Relaxed structures from a DFT study of HF adsorbed on bare Al(111)

They can include metastable forms and reference structures, such as a clean host or a free molecule. Learned potentials proposed many of the starting structures, and made any amorphous part.

A slab (Al64FH), relaxed in r2SCAN+rVV10 with the first 32 atoms held:
66
Lattice="11.281 0 0 -5.6405 9.7697 0 0 0 24" pbc="T T F"
Al 0 1.628 5
Al 2.82 1.628 5
Al 5.641 1.628 5
Al 8.461 1.628 5
Al -1.41 4.071 5
Al 1.41 4.071 5
Al 4.23 4.071 5
Al 7.051 4.071 5
Al -2.82 6.513 5
Al 0 6.513 5
Al 2.82 6.513 5
Al 5.641 6.513 5
Al -4.23 8.956 5
Al -1.41 8.956 5
Al 1.41 8.956 5
Al 4.23 8.956 5
Al 1.41 0.814 7.303
Al 4.23 0.814 7.303
Al 7.051 0.814 7.303
Al 9.871 0.814 7.303
Al 0 3.257 7.303
Al 2.82 3.257 7.303
Al 5.641 3.257 7.303
Al 8.461 3.257 7.303
Al -1.41 5.699 7.303
Al 1.41 5.699 7.303
Al 4.23 5.699 7.303
Al 7.051 5.699 7.303
Al -2.82 8.141 7.303
Al 0 8.141 7.303
Al 2.82 8.141 7.303
Al 5.641 8.141 7.303
Al 2.807 0.008 9.615
Al 5.63 0.005 9.624
Al 8.447 0.007 9.624
Al 11.267 0.008 9.619
Al 4.218 2.45 9.618
Al 7.039 2.448 9.621
Al 1.396 2.45 9.619
Al 9.858 2.45 9.624
Al -0.013 4.893 9.624
Al 2.807 4.894 9.62
Al 5.628 4.893 9.617
Al 8.45 4.892 9.621
Al -1.42 7.334 9.624
Al 1.396 7.336 9.632
Al 4.215 7.335 9.62
Al 7.038 7.335 9.619
Al 2.801 1.639 11.944
Al 5.622 1.638 11.949
Al 4.213 4.081 11.944
Al 7.034 4.081 11.946
Al -2.837 6.524 11.95
Al 5.623 6.524 11.944
Al -4.249 8.966 11.945
Al -1.434 8.97 11.939
Al -0.019 1.639 11.951
Al 8.443 1.638 11.957
Al -1.428 4.081 11.956
Al 1.393 4.081 11.95
Al -0.017 6.523 11.962
Al 2.803 6.523 11.955
Al 1.393 8.965 11.963
Al 4.212 8.965 11.951
H -0.071 8.18 14.341
F -0.377 8.335 15.209

A slab (Al64FH), relaxed in r2SCAN+rVV10 with the first 32 atoms held:
66
Lattice="11.281 0 0 -5.6405 9.7697 0 0 0 24" pbc="T T F"
Al 0 1.628 5
Al 2.82 1.628 5
Al 5.641 1.628 5
Al 8.461 1.628 5
Al -1.41 4.071 5
Al 1.41 4.071 5
Al 4.23 4.071 5
Al 7.051 4.071 5
Al -2.82 6.513 5
Al 0 6.513 5
Al 2.82 6.513 5
Al 5.641 6.513 5
Al -4.23 8.956 5
Al -1.41 8.956 5
Al 1.41 8.956 5
Al 4.23 8.956 5
Al 1.41 0.814 7.303
Al 4.23 0.814 7.303
Al 7.051 0.814 7.303
Al 9.871 0.814 7.303
Al 0 3.257 7.303
Al 2.82 3.257 7.303
Al 5.641 3.257 7.303
Al 8.461 3.257 7.303
Al -1.41 5.699 7.303
Al 1.41 5.699 7.303
Al 4.23 5.699 7.303
Al 7.051 5.699 7.303
Al -2.82 8.141 7.303
Al 0 8.141 7.303
Al 2.82 8.141 7.303
Al 5.641 8.141 7.303
Al 2.805 0.007 9.621
Al 5.628 0.008 9.619
Al 8.45 0.007 9.625
Al 11.266 0.008 9.631
Al 1.396 2.45 9.623
Al 9.859 2.448 9.626
Al 4.217 2.45 9.619
Al 7.037 2.45 9.616
Al -0.012 4.891 9.621
Al 2.807 4.893 9.624
Al 5.627 4.893 9.619
Al 8.448 4.892 9.619
Al -1.423 7.335 9.617
Al 1.399 7.335 9.621
Al 4.217 7.336 9.623
Al 7.037 7.337 9.621
Al 2.802 1.638 11.95
Al 5.622 1.639 11.945
Al 8.438 1.641 11.943
Al 4.212 4.081 11.95
Al 7.032 4.081 11.945
Al -2.838 6.524 11.945
Al -0.018 6.523 11.947
Al -1.428 8.966 11.944
Al -0.017 1.639 11.961
Al -1.428 4.08 11.951
Al 1.392 4.081 11.955
Al 2.802 6.524 11.955
Al 5.623 6.524 11.95
Al -4.248 8.966 11.955
Al 1.393 8.967 11.95
Al 4.212 8.965 11.96
H 9.826 0.837 14.331
F 9.649 0.931 15.243

A slab (Al64FH), relaxed in r2SCAN+rVV10 with the first 32 atoms held:
66
Lattice="11.281 0 0 -5.6405 9.7697 0 0 0 24" pbc="T T F"
Al 0 1.628 5
Al 2.82 1.628 5
Al 5.641 1.628 5
Al 8.461 1.628 5
Al -1.41 4.071 5
Al 1.41 4.071 5
Al 4.23 4.071 5
Al 7.051 4.071 5
Al -2.82 6.513 5
Al 0 6.513 5
Al 2.82 6.513 5
Al 5.641 6.513 5
Al -4.23 8.956 5
Al -1.41 8.956 5
Al 1.41 8.956 5
Al 4.23 8.956 5
Al 1.41 0.814 7.303
Al 4.23 0.814 7.303
Al 7.051 0.814 7.303
Al 9.871 0.814 7.303
Al 0 3.257 7.303
Al 2.82 3.257 7.303
Al 5.641 3.257 7.303
Al 8.461 3.257 7.303
Al -1.41 5.699 7.303
Al 1.41 5.699 7.303
Al 4.23 5.699 7.303
Al 7.051 5.699 7.303
Al -2.82 8.141 7.303
Al 0 8.141 7.303
Al 2.82 8.141 7.303
Al 5.641 8.141 7.303
Al 2.804 0.009 9.624
Al 5.627 0.008 9.618
Al 8.45 0.007 9.622
Al 11.268 0.006 9.627
Al 1.398 2.449 9.624
Al 9.859 2.449 9.621
Al 4.216 2.451 9.624
Al 7.037 2.45 9.618
Al -0.011 4.892 9.62
Al 2.809 4.893 9.624
Al 5.625 4.895 9.625
Al 8.448 4.892 9.613
Al -1.423 7.335 9.613
Al 1.399 7.335 9.621
Al 4.219 7.336 9.628
Al 7.034 7.337 9.628
Al 5.621 1.64 11.945
Al 8.441 1.64 11.946
Al -1.428 4.081 11.944
Al 7.032 4.084 11.944
Al -2.835 6.522 11.934
Al -0.018 6.524 11.944
Al -1.43 8.966 11.944
Al 1.391 8.967 11.946
Al -0.019 1.639 11.954
Al 2.801 1.639 11.959
Al 1.393 4.081 11.951
Al 4.212 4.084 11.959
Al 2.802 6.525 11.955
Al 5.623 6.527 11.967
Al -4.251 8.967 11.964
Al 4.208 8.969 11.957
H -4.112 7.33 14.439
F -3.592 7.016 15.145

A slab (Al64FH), relaxed in rev-vdW-DF2 with the first 32 atoms held:
66
Lattice="11.4311 0 0 -5.7155 9.8996 0 0 0 24.3192" pbc="T T F"
Al 0 1.65 5.066
Al 2.857 1.65 5.066
Al 5.716 1.65 5.066
Al 8.573 1.65 5.066
Al -1.429 4.125 5.066
Al 1.429 4.125 5.066
Al 4.286 4.125 5.066
Al 7.145 4.125 5.066
Al -2.857 6.6 5.066
Al 0 6.6 5.066
Al 2.857 6.6 5.066
Al 5.716 6.6 5.066
Al -4.286 9.075 5.066
Al -1.429 9.075 5.066
Al 1.429 9.075 5.066
Al 4.286 9.075 5.066
Al 1.429 0.825 7.4
Al 4.286 0.825 7.4
Al 7.145 0.825 7.4
Al 10.002 0.825 7.4
Al 0 3.3 7.4
Al 2.858 3.3 7.4
Al 5.716 3.3 7.4
Al 8.573 3.3 7.4
Al -1.429 5.775 7.4
Al 1.429 5.775 7.4
Al 4.286 5.775 7.4
Al 7.145 5.775 7.4
Al -2.857 8.249 7.4
Al 0 8.249 7.4
Al 2.858 8.249 7.4
Al 5.716 8.249 7.4
Al 1.437 2.471 9.749
Al 4.297 2.469 9.746
Al 2.865 4.944 9.749
Al 5.726 4.945 9.748
Al -4.277 7.419 9.747
Al 4.296 7.42 9.749
Al -5.707 9.894 9.749
Al -2.848 9.893 9.748
Al -1.42 2.47 9.751
Al 7.156 2.47 9.751
Al -2.846 4.945 9.759
Al 0.007 4.946 9.761
Al -1.419 7.417 9.759
Al 1.438 7.419 9.751
Al 0.01 9.893 9.751
Al 2.867 9.894 9.753
Al 0.023 1.637 12.119
Al 2.88 1.637 12.113
Al 5.738 1.637 12.117
Al 8.595 1.637 12.125
Al -1.408 4.109 12.129
Al 1.451 4.112 12.122
Al 4.309 4.112 12.113
Al 7.167 4.113 12.123
Al -2.842 6.591 12.118
Al 0.025 6.59 12.129
Al 2.88 6.586 12.119
Al 5.736 6.588 12.116
Al -4.266 9.063 12.116
Al -1.407 9.061 12.122
Al 1.451 9.062 12.125
Al 4.308 9.062 12.119
H -1.377 5.748 14.47
F -1.43 5.782 15.415

A slab (Al64FH), relaxed in vdW-DF2 with the first 32 atoms held:
66
Lattice="11.5698 0 0 -5.7849 10.0198 0 0 0 24.6144" pbc="T T F"
Al 0 1.67 5.128
Al 2.892 1.67 5.128
Al 5.785 1.67 5.128
Al 8.678 1.67 5.128
Al -1.446 4.175 5.128
Al 1.446 4.175 5.128
Al 4.338 4.175 5.128
Al 7.231 4.175 5.128
Al -2.892 6.68 5.128
Al 0 6.68 5.128
Al 2.892 6.68 5.128
Al 5.785 6.68 5.128
Al -4.338 9.185 5.128
Al -1.446 9.185 5.128
Al 1.446 9.185 5.128
Al 4.338 9.185 5.128
Al 1.446 0.835 7.49
Al 4.338 0.835 7.49
Al 7.231 0.835 7.49
Al 10.124 0.835 7.49
Al 0 3.34 7.49
Al 2.892 3.34 7.49
Al 5.785 3.34 7.49
Al 8.678 3.34 7.49
Al -1.446 5.845 7.49
Al 1.446 5.845 7.49
Al 4.338 5.845 7.49
Al 7.231 5.845 7.49
Al -2.892 8.349 7.49
Al 0 8.349 7.49
Al 2.892 8.349 7.49
Al 5.785 8.349 7.49
Al -1.423 2.492 9.871
Al 1.468 2.494 9.866
Al 4.363 2.491 9.862
Al 7.258 2.49 9.87
Al -2.865 4.997 9.879
Al 0.02 4.998 9.885
Al 2.913 4.997 9.866
Al 5.81 4.996 9.864
Al -4.315 7.501 9.863
Al -1.421 7.498 9.879
Al 1.469 7.501 9.872
Al 4.362 7.502 9.866
Al -5.763 10.006 9.866
Al -2.868 10.005 9.864
Al 0.026 10.004 9.87
Al 2.916 10.006 9.873
Al 0.042 1.647 12.275
Al 2.934 1.646 12.264
Al 5.827 1.646 12.271
Al 8.718 1.646 12.287
Al -1.406 4.148 12.294
Al 1.489 4.15 12.278
Al 4.38 4.151 12.264
Al 7.272 4.152 12.278
Al -2.861 6.662 12.273
Al 0.043 6.658 12.294
Al 2.933 6.655 12.276
Al 5.822 6.658 12.268
Al -4.301 9.164 12.268
Al -1.406 9.161 12.278
Al 1.487 9.161 12.287
Al 4.378 9.162 12.277
H -1.336 5.784 14.755
F -1.422 5.834 15.695
